Relaxed point defects in Ni2AlGe (P21)

Each is one defect in a periodic cell, named by the atoms that it adds and removes. Nearby atoms may have rearranged, and its site needn't be the most stable one. Unless it was free, the lattice is the bulk crystal's, which may come from another functional.

One interstitial C atom (Al16CGe16Ni32), relaxed in r2SCAN with the lattice free:
65
Lattice="0.0172 -9.3324 -0.0608 -0.1037 4.6063 -9.2606 9.169 0.0142 4.7767" pbc="T T T"
Ni 1.412 3.838 -7.937
Ni 1.53 -0.775 -7.486
Al 0.671 -3.124 -7.45
Al 0.639 1.56 -7.444
Al 3.789 -0.794 -6.481
Al 3.623 3.893 -6.485
Ni 2.875 1.539 -6.373
C 1.632 -4.692 -6.321
Ni 2.831 -3.079 -6.206
Ni 0.621 0.742 -5.16
Ni 5.169 -4.079 -5.078
Ni 0.503 -3.803 -5.054
Ge 6.034 -1.689 -5.059
Ge 1.442 -1.526 -5.096
Ge 1.565 -6.276 -5.016
Ni 5.206 0.596 -5.049
Ge 6.002 3.009 -5.029
Ge 7.564 -3.983 -4.075
Ni 3.839 -1.684 -4.102
Ge 3.017 0.695 -4.125
Ni 3.817 3.01 -4.054
Ge 3.048 -3.941 -3.98
Ni 8.387 -1.689 -4.041
Ge 7.538 0.68 -4.044
Ni 8.32 2.959 -4.05
Ni 1.552 -0.633 -2.873
Al 0.644 -7.698 -2.817
Ni 1.596 -5.355 -2.804
Ni 6.181 -5.391 -2.788
Ni 6.147 -0.745 -2.791
Al 0.638 -3.064 -2.748
Al 5.273 -3.087 -2.685
Al 5.266 1.588 -2.686
Al 3.847 -0.749 -1.864
Al 3.882 -5.427 -1.829
Al 8.511 -5.386 -1.833
Al 8.395 -0.731 -1.775
Ni 2.923 1.638 -1.829
Ni 2.981 -3.078 -1.73
Ni 7.513 -3.05 -1.725
Ni 7.514 1.668 -1.686
Ge 1.444 -1.685 -0.701
Ni 0.652 -8.6 -0.617
Ge 1.539 -6.292 -0.523
Ni 0.669 -4.053 -0.523
Ge 6.105 -6.286 -0.442
Ni 5.258 -4.003 -0.413
Ge 6.09 -1.62 -0.425
Ni 5.27 0.669 -0.433
Ge 3.056 -8.635 0.294
Ni 3.859 -6.37 0.525
Ni 8.445 -6.292 0.534
Ge 3.031 -3.953 0.52
Ni 3.887 -1.68 0.531
Ge 7.528 -3.931 0.609
Ni 8.387 -1.649 0.608
Ge 7.575 0.731 0.589
Ni 6.176 -5.407 1.845
Al 5.228 -7.755 1.929
Ni 6.134 -0.686 1.864
Al 5.262 -3.056 1.965
Al 8.425 -5.385 2.825
Al 8.387 -0.697 2.848
Ni 7.508 -7.695 2.897
Ni 7.495 -3.008 2.954
